Relaxed structures: F-43m CuI(110) on F-43m CdS(110)

1 cell of CuI(110) on 1 of CdS(110), with [1-10] along [1-10]; the film is strained by −2.1% and −2.1% in the plane and +2.1% along its normal. The learned potential PET-MAD placed the film on the substrate, for up to three pairs of terminations. DFT then relaxed up to 6 Å on each side of the interface, with the rest of the substrate held and the rest of the film rigid, and the same atoms of each slab alone.

The interface (11 Cd, 9 Cu, 9 I and 11 S atoms), relaxed in r2SCAN+rVV10:
40
Lattice="4.1451 0 0 0 5.862 0 0 0 53.76" pbc="T T F"
S 2.08 1.59 6.678
Cd 0.007 0.443 7.326
Cd 2.078 2.965 8.775
S 0.005 4.418 8.944
S 2.076 1.511 10.915
Cd 0.003 0.048 11.009
Cd 2.072 2.931 13.02
S 0 4.396 13.02
Cd 0 0 15.092
S 2.072 1.466 15.092
Cd 2.072 2.931 17.165
S 0 4.396 17.165
Cd 0 0 19.237
S 2.072 1.466 19.237
Cd 2.072 2.931 21.31
S 0 4.396 21.31
Cd 0.003 0.034 23.348
S 2.075 1.492 23.39
S 0.004 4.425 25.408
Cd 2.076 2.972 25.47
Cd 0.007 0.174 27.342
S 2.079 1.555 27.556
Cu 2.069 2.728 29.428
I 4.145 4.321 29.674
I 2.077 1.47 31.73
Cu 0.005 5.816 31.783
Cu 2.077 2.875 33.892
I 0.004 4.398 33.923
I 2.077 1.482 36.063
Cu 0.004 5.822 36.063
Cu 2.077 2.891 38.224
I 0.005 4.413 38.224
I 2.077 1.482 40.386
Cu 0.004 5.822 40.386
I 0.007 4.366 42.508
Cu 2.08 2.839 42.612
I 2.084 1.339 44.668
Cu 0.017 5.506 44.831
Cu 2.057 3.641 45.8
I 4.131 4.36 47.087

The strained slab of F-43m CuI(110) alone (9 Cu and 9 I atoms), relaxed in r2SCAN+rVV10:
18
Lattice="4.1451 0 0 0 5.862 0 0 0 32" pbc="T T F"
I 4.048 4.416 7.145
Cu 1.965 3.651 8.39
Cu 0.067 5.567 9.401
I 2.102 1.382 9.547
Cu 2.078 2.865 11.627
I 0.006 4.395 11.701
I 2.079 1.5 13.841
Cu 0.005 5.84 13.841
Cu 2.078 2.909 16.003
I 0.006 4.431 16.003
I 2.079 1.5 18.164
Cu 0.005 5.84 18.164
I 0.008 4.383 20.287
Cu 2.081 2.856 20.39
I 2.086 1.357 22.446
Cu 0.019 5.524 22.61
Cu 2.058 3.659 23.578
I 4.133 4.378 24.865
